Relaxed surfaces of CsW2Sc3Ta2O16 (P2/c)

Miller indices refer to the conventional cell with roughly a = 21.1 Å, b = 5.8 Å, c = 5.1 Å, beta = 91.5°. A slab's termination, or an adsorbate's site, needn't be the most stable one. Unless it was free, the lattice is the bulk crystal's, which may come from another functional.

A (100) slab (2 Cs, 32 O, 6 Sc, 4 Ta and 4 W atoms), relaxed in r2SCAN:
48
Lattice="5.0948 0 0 0 5.7678 0 0 0 37.5045" pbc="T T F"
Cs 3.782 4.566 8.498
O 3.113 0.728 10.362
O 0.629 5.051 10.387
O 0.136 2.402 10.599
O 2.718 3.397 10.66
W 3.717 1.839 11.528
W 1.161 3.909 11.569
O 2.135 2.195 12.655
O 4.695 3.556 12.679
O 4.468 0.728 12.821
O 1.916 5.026 12.851
Sc 1.126 1.027 13.973
Sc 3.675 4.746 13.983
O 2.861 0.676 15.099
O 0.311 5.097 15.105
O 0.162 2.268 15.324
O 2.709 3.501 15.325
Ta 3.619 1.863 16.362
Ta 1.071 3.905 16.362
O 1.987 2.266 17.405
O 4.534 3.501 17.406
O 4.382 0.678 17.624
O 1.835 5.089 17.624
Sc 1.022 1.012 18.752
Sc 3.569 4.756 18.753
O 2.756 0.679 19.881
O 0.209 5.09 19.881
O 0.058 2.267 20.099
O 2.604 3.502 20.1
Ta 3.521 1.863 21.142
Ta 0.972 3.905 21.142
O 1.883 2.267 22.18
O 4.429 3.5 22.18
O 4.281 0.671 22.4
O 1.731 5.092 22.406
Sc 0.916 1.022 23.521
Sc 3.465 4.741 23.532
O 2.676 0.741 24.654
O 0.124 5.04 24.683
O 4.991 2.212 24.826
O 2.456 3.572 24.849
W 3.431 1.859 25.935
W 0.874 3.929 25.976
O 1.874 2.371 26.844
O 4.455 3.366 26.905
O 3.962 0.717 27.118
O 1.478 5.04 27.143
Cs 0.81 1.202 29.006

A (100) slab (4 Cs, 64 O, 12 Sc, 8 Ta and 8 W atoms), relaxed in r2SCAN with the first 50 atoms held:
96
Lattice="5.0948 0 0 0 5.7678 0 0 0 58.629" pbc="T T F"
Sc 1.022 1.004 18.752
Sc 3.569 4.764 18.752
O 2.759 0.686 19.877
O 0.211 5.081 19.877
O 0.059 2.263 20.102
O 2.606 3.505 20.102
Ta 3.518 1.87 21.138
Ta 0.971 3.897 21.138
O 1.877 2.265 22.17
O 4.425 3.503 22.17
O 4.273 0.681 22.399
O 1.726 5.087 22.399
Sc 0.912 1.018 23.518
Sc 3.46 4.75 23.518
O 2.671 0.747 24.657
O 0.124 5.021 24.657
O 5.001 2.195 24.836
O 2.453 3.573 24.836
W 3.425 1.853 25.943
W 0.878 3.915 25.943
O 1.899 2.401 26.861
O 4.447 3.366 26.861
O 3.96 0.728 27.119
O 1.412 5.039 27.119
Cs 0.77 1.381 29.314
Cs 3.318 4.387 29.314
O 2.676 0.728 31.51
O 0.128 5.039 31.51
O 4.736 2.401 31.768
O 2.189 3.366 31.768
W 3.21 1.853 32.686
W 0.663 3.915 32.686
O 1.635 2.195 33.793
O 4.182 3.573 33.793
O 3.964 0.747 33.972
O 1.417 5.021 33.972
Sc 0.628 1.018 35.111
Sc 3.176 4.75 35.111
O 2.362 0.681 36.23
O 4.909 5.087 36.23
O 4.758 2.265 36.459
O 2.211 3.503 36.459
Ta 3.117 1.87 37.491
Ta 0.57 3.897 37.491
O 1.482 2.263 38.527
O 4.029 3.505 38.527
O 3.877 0.686 38.752
O 1.329 5.081 38.752
Sc 0.519 1.004 39.877
Sc 3.066 4.764 39.877
Cs 3.777 4.567 8.5
O 3.109 0.729 10.363
O 0.625 5.052 10.388
O 0.132 2.402 10.601
O 2.714 3.398 10.662
W 3.713 1.84 11.529
W 1.157 3.91 11.571
O 2.131 2.197 12.656
O 4.692 3.557 12.68
O 4.464 0.729 12.823
O 1.913 5.028 12.851
Sc 1.123 1.027 13.974
Sc 3.672 4.747 13.985
O 2.858 0.676 15.1
O 0.308 5.097 15.105
O 0.159 2.269 15.325
O 2.705 3.5 15.325
Ta 3.615 1.865 16.363
Ta 1.067 3.904 16.363
O 1.982 2.264 17.405
O 4.529 3.503 17.405
O 4.381 0.68 17.623
O 1.834 5.088 17.623
O 2.254 0.68 41.006
O 4.802 5.088 41.006
O 4.653 2.264 41.224
O 2.106 3.504 41.224
Ta 3.021 1.864 42.266
Ta 0.473 3.903 42.266
O 1.383 2.268 43.304
O 3.929 3.499 43.304
O 3.78 0.671 43.524
O 1.23 5.092 43.529
Sc 0.416 1.021 44.644
Sc 2.965 4.741 44.655
O 2.175 0.74 45.777
O 4.719 5.038 45.806
O 4.491 2.21 45.949
O 1.957 3.571 45.973
W 2.931 1.858 47.058
W 0.375 3.928 47.1
O 1.374 2.37 47.967
O 3.956 3.366 48.028
O 3.463 0.716 48.241
O 0.979 5.039 48.266
Cs 0.311 1.201 50.129
